Relaxed crystal structures

Cu3AsSe2S2 (Pmn21), relaxed in r2SCAN:
{"group": "Pmn2_1", "cell": {"a": 7.643, "b": 6.561, "c": 6.267}, "sites": [["As", "2a", 0, 0.8374, 0], ["Cu", "2a", 0, 0.1406, 0.5087], ["Cu", "4b", 0.2486, 0.3104, 0.9891], ["S", "2a", 0, 0.8238, 0.3634], ["S", "2a", 0, 0.1585, 0.8696], ["Se", "4b", 0.2452, 0.3364, 0.3707]]}
